Relaxed crystal structures

Y2GaTe (Cmcm), relaxed in r2SCAN+rVV10:
{"group": "Cmcm", "cell": {"a": 4.343, "b": 23.221, "c": 4.157}, "sites": [["Y", "4c", 0, 0.0613, 0.25], ["Y", "4c", 0, 0.334, 0.25], ["Ga", "4c", 0, 0.4632, 0.25], ["Te", "4c", 0, 0.1941, 0.25]]}

Y4GaS3 (I4/mmm), relaxed in r2SCAN+rVV10:
{"group": "I4/mmm", "cell": {"a": 5.609, "c": 11.246}, "sites": [["Ga", "2a", 0, 0, 0], ["S", "2b", 0, 0, 0.5], ["S", "4d", 0, 0.5, 0.25], ["Y", "4c", 0, 0.5, 0], ["Y", "4e", 0, 0, 0.2512]]}

Y5GaS4 (Cmcm), relaxed in r2SCAN+rVV10:
{"group": "Cmcm", "cell": {"a": 3.965, "b": 55.131, "c": 3.92}, "sites": [["Y", "4c", 0, 0.0279, 0.25], ["S", "4c", 0, 0.0769, 0.25], ["Y", "4c", 0, 0.1255, 0.25], ["S", "4c", 0, 0.1753, 0.25], ["Y", "4c", 0, 0.2252, 0.25], ["S", "4c", 0, 0.275, 0.25], ["Y", "4c", 0, 0.3246, 0.25], ["S", "4c", 0, 0.3752, 0.25], ["Y", "4c", 0, 0.4266, 0.25], ["Ga", "4c", 0, 0.4847, 0.25]]}

Y5GaS4 (Cmcm), relaxed in PBEsol:
{"group": "Cmcm", "cell": {"a": 3.907, "b": 54.743, "c": 3.902}, "sites": [["Y", "4c", 0, 0.0284, 0.25], ["S", "4c", 0, 0.077, 0.25], ["Y", "4c", 0, 0.1256, 0.25], ["S", "4c", 0, 0.1755, 0.25], ["Y", "4c", 0, 0.2254, 0.25], ["S", "4c", 0, 0.275, 0.25], ["Y", "4c", 0, 0.3246, 0.25], ["S", "4c", 0, 0.3748, 0.25], ["Y", "4c", 0, 0.4254, 0.25], ["Ga", "4c", 0, 0.4847, 0.25]]}

BaY4Ga5 (Cmcm), relaxed in r2SCAN+rVV10:
{"group": "Cmcm", "cell": {"a": 4.349, "b": 58.115, "c": 4.104}, "sites": [["Y", "4c", 0, 0.0257, 0.25], ["Ba", "4c", 0, 0.2214, 0.25], ["Y", "4c", 0, 0.4332, 0.25], ["Y", "4c", 0, 0.6183, 0.25], ["Y", "4c", 0, 0.8403, 0.25], ["Ga", "4c", 0, 0.079, 0.25], ["Ga", "4c", 0, 0.3032, 0.25], ["Ga", "4c", 0, 0.4862, 0.25], ["Ga", "4c", 0, 0.6707, 0.25], ["Ga", "4c", 0, 0.8935, 0.25]]}

SrY4Ga5 (Cmcm), relaxed in r2SCAN+rVV10:
{"group": "Cmcm", "cell": {"a": 4.353, "b": 55.846, "c": 4.1}, "sites": [["Y", "4c", 0, 0.0268, 0.25], ["Sr", "4c", 0, 0.2254, 0.25], ["Y", "4c", 0, 0.4305, 0.25], ["Y", "4c", 0, 0.623, 0.25], ["Y", "4c", 0, 0.8337, 0.25], ["Ga", "4c", 0, 0.0822, 0.25], ["Ga", "4c", 0, 0.2942, 0.25], ["Ga", "4c", 0, 0.4856, 0.25], ["Ga", "4c", 0, 0.6777, 0.25], ["Ga", "4c", 0, 0.8891, 0.25]]}

BaY4Ga4 (Pmmn), relaxed in r2SCAN+rVV10:
{"group": "Pmmn", "origin": 2, "cell": {"a": 4.299, "b": 4.072, "c": 28.603}, "sites": [["Y", "2a", 0.25, 0.25, 0.0419], ["Y", "2b", 0.25, 0.75, 0.1479], ["Y", "2b", 0.25, 0.75, 0.7692], ["Y", "2a", 0.25, 0.25, 0.6659], ["Ga", "2a", 0.25, 0.25, 0.9333], ["Ga", "2b", 0.25, 0.75, 0.8775], ["Ga", "2b", 0.25, 0.75, 0.2558], ["Ga", "2a", 0.25, 0.25, 0.3132], ["Ba", "2a", 0.25, 0.25, 0.4372]]}

BaY4Ga5 (Pmma), relaxed in r2SCAN+rVV10:
{"group": "Pmma", "cell": {"a": 4.107, "b": 4.35, "c": 58.013}, "sites": [["Ba", "2f", 0.25, 0.5, 0.1287], ["Ba", "2e", 0.25, 0, 0.8144], ["Y", "2e", 0.25, 0, 0.0257], ["Y", "2f", 0.25, 0.5, 0.9328], ["Y", "2e", 0.25, 0, 0.2472], ["Y", "2f", 0.25, 0.5, 0.7114], ["Y", "2f", 0.25, 0.5, 0.3402], ["Y", "2e", 0.25, 0, 0.6186], ["Y", "2e", 0.25, 0, 0.4329], ["Y", "2f", 0.25, 0.5, 0.5258], ["Ga", "2f", 0.25, 0.5, 0.9862], ["Ga", "2e", 0.25, 0, 0.078], ["Ga", "2e", 0.25, 0, 0.8958], ["Ga", "2f", 0.25, 0.5, 0.2101], ["Ga", "2f", 0.25, 0.5, 0.7639], ["Ga", "2e", 0.25, 0, 0.3004], ["Ga", "2e", 0.25, 0, 0.672], ["Ga", "2f", 0.25, 0.5, 0.3934], ["Ga", "2f", 0.25, 0.5, 0.579], ["Ga", "2e", 0.25, 0, 0.4862]]}

BaY4Ga5 (Cmcm), relaxed in r2SCAN+rVV10:
{"group": "Cmcm", "cell": {"a": 4.241, "b": 61.519, "c": 4.084}, "sites": [["Ba", "4c", 0, 0.22, 0.25], ["Y", "4c", 0, 0.0248, 0.25], ["Y", "4c", 0, 0.4369, 0.25], ["Y", "4c", 0, 0.6178, 0.25], ["Y", "4c", 0, 0.3285, 0.25], ["Ga", "4c", 0, 0.4871, 0.25], ["Ga", "4c", 0, 0.0753, 0.25], ["Ga", "4c", 0, 0.9017, 0.25], ["Ga", "4c", 0, 0.8626, 0.25], ["Ga", "4c", 0, 0.161, 0.25]]}
